Relaxed structures: I4/m Nb5Se4(110) on Cmcm Al2TiO5(011)

2 cells of Nb5Se4(110) on 1 of Al2TiO5(011), with [001] along [100]; the film is strained by +4.2% and −4.2% in the plane and −0.1% along its normal. The learned potential PET-MAD placed the film on the substrate, for up to three pairs of terminations. DFT then relaxed up to 6 Å on each side of the interface, with the rest of the substrate held and the rest of the film rigid, and the same atoms of each slab alone.

The interface (24 Al, 20 Nb, 60 O, 16 Se and 12 Ti atoms), relaxed in r2SCAN+rVV10:
132
Lattice="3.5901 0 0 0 13.4145 0 0 0 48" pbc="T T F"
O 1.794 4.045 7.309
O 3.587 6.418 7.651
Ti 3.589 4.654 7.809
Al 1.795 2.239 8.038
O 0 2.455 8.056
O 1.794 0.435 8.224
Al 3.589 7.832 8.725
O 3.589 9.707 8.776
O 1.793 8.042 9.003
Al 1.794 9.977 9.324
O 3.589 4.511 9.593
Ti 1.794 0.113 9.937
O 1.795 2.381 9.893
O 1.794 11.673 9.999
Al 3.59 2.61 10.13
O 0 0.663 10.57
O 0 7.181 10.582
Ti 1.796 7.689 11.121
O 1.794 9.512 11.118
Al 0 5.22 11.255
O 1.795 5.596 11.474
O 0 3.41 11.748
Al 1.795 11.203 11.886
O 1.794 13.104 12.224
O 3.59 11.371 12.297
Al 3.589 13.339 12.626
O 1.795 7.673 12.915
O 0 5.478 13.187
Al 1.795 5.852 13.432
O 0 1.543 13.512
Ti 0 3.376 13.562
O 1.795 10.405 13.894
O 1.795 3.897 14.101
Ti 0 10.926 14.433
O 0 12.759 14.483
Al 1.795 8.45 14.563
O 0 8.825 14.808
O 1.795 6.629 15.08
Al 0 0.966 15.315
O 0 2.931 15.65
O 1.795 1.199 15.697
Al 1.795 3.164 16.032
O 0 10.915 16.267
O 1.795 8.72 16.538
Al 0 9.095 16.784
O 1.795 4.785 16.864
Ti 1.795 6.619 16.913
O 0 0.233 17.246
O 0 7.14 17.453
Ti 1.795 0.754 17.785
O 1.795 2.587 17.835
Al 0 11.693 17.915
O 1.795 12.067 18.16
O 0 9.872 18.431
Al 1.795 4.209 18.666
O 0 4.442 19.049
O 1.795 6.174 19.002
Al 0 6.407 19.384
O 1.795 0.744 19.619
O 0 11.963 19.89
Al 1.795 12.337 20.136
O 0 8.028 20.215
Ti 0 9.861 20.265
O 1.795 3.476 20.598
O 1.795 10.383 20.804
Ti 0 3.997 21.137
O 0 5.83 21.187
Al 1.795 1.521 21.267
O 0 1.895 21.512
O 1.795 13.102 21.771
Al 0 7.456 22.078
O 0 9.405 22.418
O 1.795 7.676 22.507
Al 1.795 9.577 22.841
O 0 3.963 22.961
O 1.795 1.766 23.21
Al 0 2.141 23.427
O 1.795 11.254 23.595
Ti 1.795 13.092 23.575
O 0 0.173 24.119
O 0 6.78 24.19
Al 0 4.798 24.549
O 1.795 5.083 24.761
Ti 1.795 7.27 24.844
O 1.795 9.108 24.753
O 0 2.77 25.092
Al 1.795 10.814 25.399
O 1.795 12.756 25.689
O 0 11.07 25.912
Al 0 12.931 25.979
O 0 4.906 26.43
O 1.795 6.981 26.648
Al 1.795 5.136 26.663
Ti 0 2.734 26.866
O 0 0.89 27.135
O 1.795 3.332 27.206
Se 1.796 11.892 28.976
Se 0 5.103 29.169
Nb 1.796 7.003 29.216
Nb 0 0.403 29.324
Se 0 8.908 29.71
Se 1.795 2.226 29.9
Nb 0.001 11.229 30.958
Nb 1.796 4.526 31.105
Nb 0.001 6.644 31.419
Nb 1.796 13.325 31.429
Nb 1.795 8.737 31.788
Nb 0 2.035 31.917
Se 0.001 4.362 33.049
Se 1.796 11.067 32.956
Nb 1.796 6.225 33.652
Nb 0.001 12.932 33.652
Se 1.795 1.52 33.798
Se 3.59 8.228 33.798
Se 1.795 5.087 36.019
Se 3.59 11.794 36.019
Nb 1.794 0.376 36.179
Nb 3.589 7.083 36.179
Se 3.589 2.224 36.782
Se 1.794 8.932 36.782
Nb 0.001 4.547 37.952
Nb 1.796 11.254 37.952
Nb 1.795 6.693 38.367
Nb 0 13.4 38.367
Nb 1.794 2.116 38.82
Nb 3.589 8.823 38.82
Se 1.793 4.414 40.02
Se 3.588 11.122 40.02
Nb 3.589 6.28 40.359
Nb 1.794 12.987 40.359
Se 3.59 1.492 40.778
Se 1.794 8.199 40.778

The strained slab of I4/m Nb5Se4(110) alone (20 Nb and 16 Se atoms), relaxed in r2SCAN+rVV10:
36
Lattice="3.5901 0 0 0 13.4145 0 0 0 25.6" pbc="T T F"
Se 0.003 5.135 6.877
Se 1.798 11.842 6.877
Nb 0.003 0.328 7.313
Nb 1.798 7.035 7.313
Se 1.798 2.211 7.652
Se 0.003 8.918 7.651
Nb 1.798 4.507 8.873
Nb 0.003 11.214 8.873
Nb 0.003 6.6 9.327
Nb 1.798 13.307 9.327
Nb 0.002 2.003 9.721
Nb 1.798 8.71 9.721
Se 0.003 4.34 10.87
Se 1.798 11.047 10.87
Nb 1.798 6.197 11.54
Nb 0.003 12.904 11.54
Se 1.797 1.492 11.686
Se 0.002 8.2 11.686
Se 1.797 5.059 13.906
Se 0.002 11.766 13.906
Nb 1.796 0.348 14.067
Nb 0.001 7.056 14.067
Se 0.001 2.197 14.67
Se 1.796 8.904 14.67
Nb 0.003 4.519 15.839
Nb 1.798 11.226 15.839
Nb 1.797 6.665 16.254
Nb 0.002 13.373 16.254
Nb 1.796 2.088 16.707
Nb 0.001 8.796 16.707
Se 1.795 4.386 17.908
Se 0 11.094 17.908
Nb 0.001 6.252 18.247
Nb 1.796 12.959 18.247
Se 0.002 1.464 18.665
Se 1.797 8.171 18.665
